Relaxed structures: Fm-3m Pt(100) on P-6m2 WN(10-12)

2 cells of Pt(100) on 1 of WN(10-12), with [011] along [1-210]; the film is strained by +2.6% and +2.2% in the plane and −4.1% along its normal. The learned potential PET-MAD placed the film on the substrate, for up to three pairs of terminations. DFT then relaxed up to 6 Å on each side of the interface, with the rest of the substrate held and the rest of the film rigid, and the same atoms of each slab alone.

The interface (10 N, 12 Pt and 10 W atoms), relaxed in r2SCAN+rVV10:
32
Lattice="2.8449 0 0 0 5.7113 0 0 0 36" pbc="T T F"
N 0.001 4.774 6.522
W 1.426 3.651 7.256
N 1.424 1.555 7.684
W 0.001 0.154 8.311
N 0.004 3.664 8.885
W 1.425 2.228 9.656
N 1.422 0.119 9.991
W 0.001 4.408 10.861
N 0 2.233 11.277
W 1.422 0.795 12.098
N 1.422 4.359 12.514
W 0 2.945 13.324
N 0 0.754 13.777
W 1.422 5.043 14.591
N 1.422 2.924 14.964
W 0 1.517 15.808
N 0 5.042 16.224
W 1.422 3.679 17.121
N 1.422 1.572 17.326
W 0 0.071 18.255
Pt 1.422 4.005 19.824
Pt 1.422 1.254 20.149
Pt 0 2.801 21.964
Pt 0 5.544 21.996
Pt 1.422 1.352 23.864
Pt 1.422 4.202 23.888
Pt 2.845 2.781 25.738
Pt 2.845 5.637 25.738
Pt 1.424 1.353 27.62
Pt 1.424 4.209 27.62
Pt 0.003 2.783 29.455
Pt 0.003 5.639 29.455

The slab of P-6m2 WN(10-12) alone (10 N and 10 W atoms), relaxed in r2SCAN+rVV10:
20
Lattice="2.8449 0 0 0 5.7113 0 0 0 25.6" pbc="T T F"
N 0.001 4.774 6.999
W 1.426 3.651 7.732
N 1.424 1.555 8.161
W 0.001 0.154 8.788
N 0.004 3.664 9.362
W 1.425 2.228 10.133
N 1.422 0.119 10.467
W 0.001 4.408 11.337
N 0 2.233 11.754
W 1.422 0.795 12.575
N 1.422 4.359 12.99
W 0 2.947 13.803
N 0 0.782 14.27
W 1.422 5.046 15.063
N 1.422 2.921 15.458
W 2.845 1.519 16.319
N 2.844 5.005 16.716
W 1.42 3.643 17.568
N 1.421 1.599 17.93
W 0.006 0.044 18.603

The strained slab of Fm-3m Pt(100) alone (12 Pt atoms), relaxed in r2SCAN+rVV10:
12
Lattice="2.8449 0 0 0 5.7113 0 0 0 22.4" pbc="T T F"
Pt 1.422 1.398 6.56
Pt 1.422 4.253 6.56
Pt 2.844 2.825 8.405
Pt 2.844 5.681 8.405
Pt 1.421 1.397 10.273
Pt 1.421 4.253 10.273
Pt 2.843 2.825 12.14
Pt 2.843 5.68 12.14
Pt 1.423 1.397 14.023
Pt 1.423 4.252 14.023
Pt 0.002 2.827 15.857
Pt 0.002 5.682 15.857
